Relaxed crystal structures

K5SbSe4 (Cmc21), relaxed in HSE06+D3:
{"group": "Cmc2_1", "cell": {"a": 9.584, "b": 15.262, "c": 8.95}, "sites": [["K", "4a", 0, 0.8615, 0.19], ["K", "8b", 0.1818, 0.1006, 0.2773], ["K", "8b", 0.3054, 0.1102, -0.0936], ["Sb", "4a", 0, 0.3642, -0.0044], ["Se", "4a", 0, 0.028, -0.0134], ["Se", "4a", 0, 0.502, 0.163], ["Se", "8b", 0.2103, 0.2823, 0.0949]]}

Ba8Sb2Se5 (I4/mmm), relaxed in HSE06+D3:
{"group": "I4/mmm", "cell": {"a": 9.407, "c": 13.429}, "sites": [["Ba", "8h", 0.2605, 0.2605, 0], ["Ba", "4e", 0, 0, 0.2635], ["Ba", "4d", 0, 0.5, 0.25], ["Sb", "4c", 0, 0.5, 0], ["Se", "2b", 0, 0, 0.5], ["Se", "8f", 0.25, 0.25, 0.25]]}

Cs3SbSe4 (Pnma), relaxed in HSE06+D3:
{"group": "Pnma", "cell": {"a": 10.019, "b": 11.769, "c": 10.278}, "sites": [["Cs", "8d", 0.9494, 0.0405, 0.304], ["Cs", "4c", 0.1486, 0.25, 0.9073], ["Sb", "4c", 0.2275, 0.25, 0.4759], ["Se", "4c", 1.0038, 0.25, 0.5802], ["Se", "4c", 0.1955, 0.25, 0.2381], ["Se", "8d", 0.3487, 0.0756, 0.5366]]}

Cs6Sb2Se7 (P21/m), relaxed in HSE06+D3:
{"group": "P2_1/m", "cell": {"a": 9.949, "b": 11.529, "c": 10.228, "beta": 88.18}, "sites": [["Cs", "4f", 0.9616, 0.0451, 0.3082], ["Cs", "4f", 0.4433, 0.0394, 0.2096], ["Cs", "2e", 0.1585, 0.25, 0.8719], ["Cs", "2e", 0.634, 0.25, 0.5871], ["Sb", "2e", 0.2167, 0.25, 0.4549], ["Sb", "2e", 0.7272, 0.25, 0.0251], ["Se", "2e", -0.0115, 0.25, 0.5762], ["Se", "4f", 0.3315, 0.0759, 0.5487], ["Se", "2e", 0.5009, 0.25, 0.929], ["Se", "2e", 0.6942, 0.25, 0.2637], ["Se", "4f", 0.8525, 0.0717, 0.9673]]}

Cs6Sb2Se7 (P-1), relaxed in HSE06+D3:
{"group": "P-1", "cell": {"a": 10.116, "b": 11.86, "c": 9.938, "alpha": 85.78, "beta": 96.5, "gamma": 87.77}, "sites": [["Cs", "2i", 0.995, 0.0417, 0.2996], ["Cs", "2i", 0.9863, 0.448, 0.3106], ["Cs", "2i", 0.5047, 0.0128, 0.2105], ["Cs", "2i", 0.4571, 0.4398, 0.2165], ["Cs", "2i", 0.1387, 0.2453, 0.9491], ["Cs", "2i", 0.6802, 0.2857, 0.6202], ["Sb", "2i", 0.2693, 0.239, 0.5497], ["Sb", "2i", 0.7174, 0.2498, 0.0318], ["Se", "2i", 0.0253, 0.2413, 0.5915], ["Se", "2i", 0.2656, 0.2037, 0.3007], ["Se", "2i", 0.3117, 0.4461, 0.5428], ["Se", "2i", 0.4861, 0.2677, 0.9194], ["Se", "2i", 0.7272, 0.2338, 0.2811], ["Se", "2i", 0.8183, 0.0755, 0.9568], ["Se", "2i", 0.8394, 0.416, 0.9606]]}

Cs6Sb2Se7 (P21), relaxed in HSE06+D3:
{"group": "P2_1", "cell": {"a": 11.686, "b": 10.159, "c": 10.074, "beta": 88.76}, "sites": [["Cs", "2a", 0.0437, 0.3, 0.6996], ["Cs", "2a", 0.4461, 0.3063, 0.7352], ["Cs", "2a", 0.0353, 0.1934, 0.2302], ["Cs", "2a", 0.4566, 0.1924, 0.1865], ["Cs", "2a", 0.2677, 0.922, 0.8905], ["Cs", "2a", 0.285, 0.605, 0.4267], ["Sb", "2a", 0.2267, 0.4965, 1.0104], ["Sb", "2a", 0.2522, 0.0214, 0.4714], ["Se", "2a", 0.2484, 0.5825, 0.7732], ["Se", "2a", 0.2207, 0.25, 0.9687], ["Se", "2a", 0.4245, 0.5296, 0.1004], ["Se", "2a", 0.2462, 0.9168, 0.2485], ["Se", "2a", 0.261, 0.2629, 0.4504], ["Se", "2a", 0.0722, 0.9661, 0.5925], ["Se", "2a", 0.4257, 0.9437, 0.5794]]}
